Relaxed structures: Ni5InP

In Ni5InP, every Ni atom was replaced by Cu, Pd or Au. Each began in the structure of Ni5InP, and the atoms and the lattice relaxed within its symmetry.

Ni5InP (P4/mmm), relaxed in AM05 (VASP):
{"group": "P4/mmm", "cell": {"a": 3.641, "c": 6.325}, "sites": [["In", "1c", 0.5, 0.5, 0], ["Ni", "1a", 0, 0, 0], ["Ni", "4i", 0, 0.5, 0.3005], ["P", "1b", 0, 0, 0.5]]}

Ni5InP (P4/mmm), relaxed in vdW-DF2 (VASP):
{"group": "P4/mmm", "cell": {"a": 3.785, "c": 6.654}, "sites": [["In", "1c", 0.5, 0.5, 0], ["Ni", "1a", 0, 0, 0], ["Ni", "4i", 0, 0.5, 0.3016], ["P", "1b", 0, 0, 0.5]]}

Cu5InP (P4/mmm), relaxed in PBEsol (our DFT code):
{"group": "P4/mmm", "cell": {"a": 3.874, "c": 6.262}, "sites": [["Cu", "1a", 0, 0, 0], ["Cu", "4i", 0, 0.5, 0.295], ["In", "1c", 0.5, 0.5, 0], ["P", "1b", 0, 0, 0.5]]}

Cu5InP (P4/mmm), relaxed in AM05 (VASP):
{"group": "P4/mmm", "cell": {"a": 3.877, "c": 6.261}, "sites": [["Cu", "1a", 0, 0, 0], ["Cu", "4i", 0, 0.5, 0.2953], ["In", "1c", 0.5, 0.5, 0], ["P", "1b", 0, 0, 0.5]]}

Cu5InP (P4/mmm), relaxed in vdW-DF2 (VASP):
{"group": "P4/mmm", "cell": {"a": 4.066, "c": 6.681}, "sites": [["Cu", "1a", 0, 0, 0], ["Cu", "4i", 0, 0.5, 0.294], ["In", "1c", 0.5, 0.5, 0], ["P", "1b", 0, 0, 0.5]]}

Cu5InP (P4/mmm), relaxed in r2SCAN+rVV10 (our DFT code):
{"group": "P4/mmm", "cell": {"a": 3.879, "c": 6.279}, "sites": [["Cu", "1a", 0, 0, 0], ["Cu", "4i", 0, 0.5, 0.2945], ["In", "1c", 0.5, 0.5, 0], ["P", "1b", 0, 0, 0.5]]}

Pd5InP (P4/mmm), relaxed in AM05 (VASP):
{"group": "P4/mmm", "cell": {"a": 3.919, "c": 6.889}, "sites": [["In", "1c", 0.5, 0.5, 0], ["P", "1b", 0, 0, 0.5], ["Pd", "1a", 0, 0, 0], ["Pd", "4i", 0, 0.5, 0.299]]}

Pd5InP (P4/mmm), relaxed in vdW-DF2 (VASP):
{"group": "P4/mmm", "cell": {"a": 4.107, "c": 7.29}, "sites": [["In", "1c", 0.5, 0.5, 0], ["P", "1b", 0, 0, 0.5], ["Pd", "1a", 0, 0, 0], ["Pd", "4i", 0, 0.5, 0.2991]]}

Pd5InP (P4/mmm), relaxed in r2SCAN+rVV10 (our DFT code):
{"group": "P4/mmm", "cell": {"a": 3.933, "c": 6.928}, "sites": [["In", "1c", 0.5, 0.5, 0], ["P", "1b", 0, 0, 0.5], ["Pd", "1a", 0, 0, 0], ["Pd", "4i", 0, 0.5, 0.2984]]}

Au5InP (P4/mmm), relaxed in PBEsol (our DFT code):
{"group": "P4/mmm", "cell": {"a": 4.258, "c": 6.928}, "sites": [["Au", "1a", 0, 0, 0], ["Au", "4i", 0, 0.5, 0.2873], ["In", "1c", 0.5, 0.5, 0], ["P", "1b", 0, 0, 0.5]]}

Au5InP (P4/mmm), relaxed in AM05 (VASP):
{"group": "P4/mmm", "cell": {"a": 4.254, "c": 6.907}, "sites": [["Au", "1a", 0, 0, 0], ["Au", "4i", 0, 0.5, 0.2878], ["In", "1c", 0.5, 0.5, 0], ["P", "1b", 0, 0, 0.5]]}

Au5InP (P4/mmm), relaxed in vdW-DF2 (VASP):
{"group": "P4/mmm", "cell": {"a": 4.527, "c": 7.482}, "sites": [["Au", "1a", 0, 0, 0], ["Au", "4i", 0, 0.5, 0.2859], ["In", "1c", 0.5, 0.5, 0], ["P", "1b", 0, 0, 0.5]]}

Au5InP (P4/mmm), relaxed in r2SCAN+rVV10 (our DFT code):
{"group": "P4/mmm", "cell": {"a": 4.267, "c": 6.978}, "sites": [["Au", "1a", 0, 0, 0], ["Au", "4i", 0, 0.5, 0.2858], ["In", "1c", 0.5, 0.5, 0], ["P", "1b", 0, 0, 0.5]]}

Pd5InP (P4/mmm), held on the lattice of Ni5InP, relaxed in r2SCAN (our DFT code):
{"group": "P4/mmm", "cell": {"a": 3.652, "c": 6.367}, "sites": [["In", "1c", 0.5, 0.5, 0], ["P", "1b", 0, 0, 0.5], ["Pd", "1a", 0, 0, 0], ["Pd", "4i", 0, 0.5, 0.2962]]}

Pd5InP (P4/mmm), held on the lattice of Ni5InP, relaxed in PBEsol (our DFT code):
{"group": "P4/mmm", "cell": {"a": 3.643, "c": 6.336}, "sites": [["In", "1c", 0.5, 0.5, 0], ["P", "1b", 0, 0, 0.5], ["Pd", "1a", 0, 0, 0], ["Pd", "4i", 0, 0.5, 0.2961]]}

Pd5InP (P4/mmm), held on the lattice of Ni5InP, relaxed in AM05 (VASP):
{"group": "P4/mmm", "cell": {"a": 3.641, "c": 6.326}, "sites": [["In", "1c", 0.5, 0.5, 0], ["P", "1b", 0, 0, 0.5], ["Pd", "1a", 0, 0, 0], ["Pd", "4i", 0, 0.5, 0.2961]]}

Pd5InP (P4/mmm), held on the lattice of Ni5InP, relaxed in vdW-DF2 (VASP):
{"group": "P4/mmm", "cell": {"a": 3.785, "c": 6.656}, "sites": [["In", "1c", 0.5, 0.5, 0], ["P", "1b", 0, 0, 0.5], ["Pd", "1a", 0, 0, 0], ["Pd", "4i", 0, 0.5, 0.2967]]}

Pd5InP (P4/mmm), held on the lattice of Ni5InP, relaxed in r2SCAN+rVV10 (our DFT code):
{"group": "P4/mmm", "cell": {"a": 3.641, "c": 6.344}, "sites": [["In", "1c", 0.5, 0.5, 0], ["P", "1b", 0, 0, 0.5], ["Pd", "1a", 0, 0, 0], ["Pd", "4i", 0, 0.5, 0.296]]}
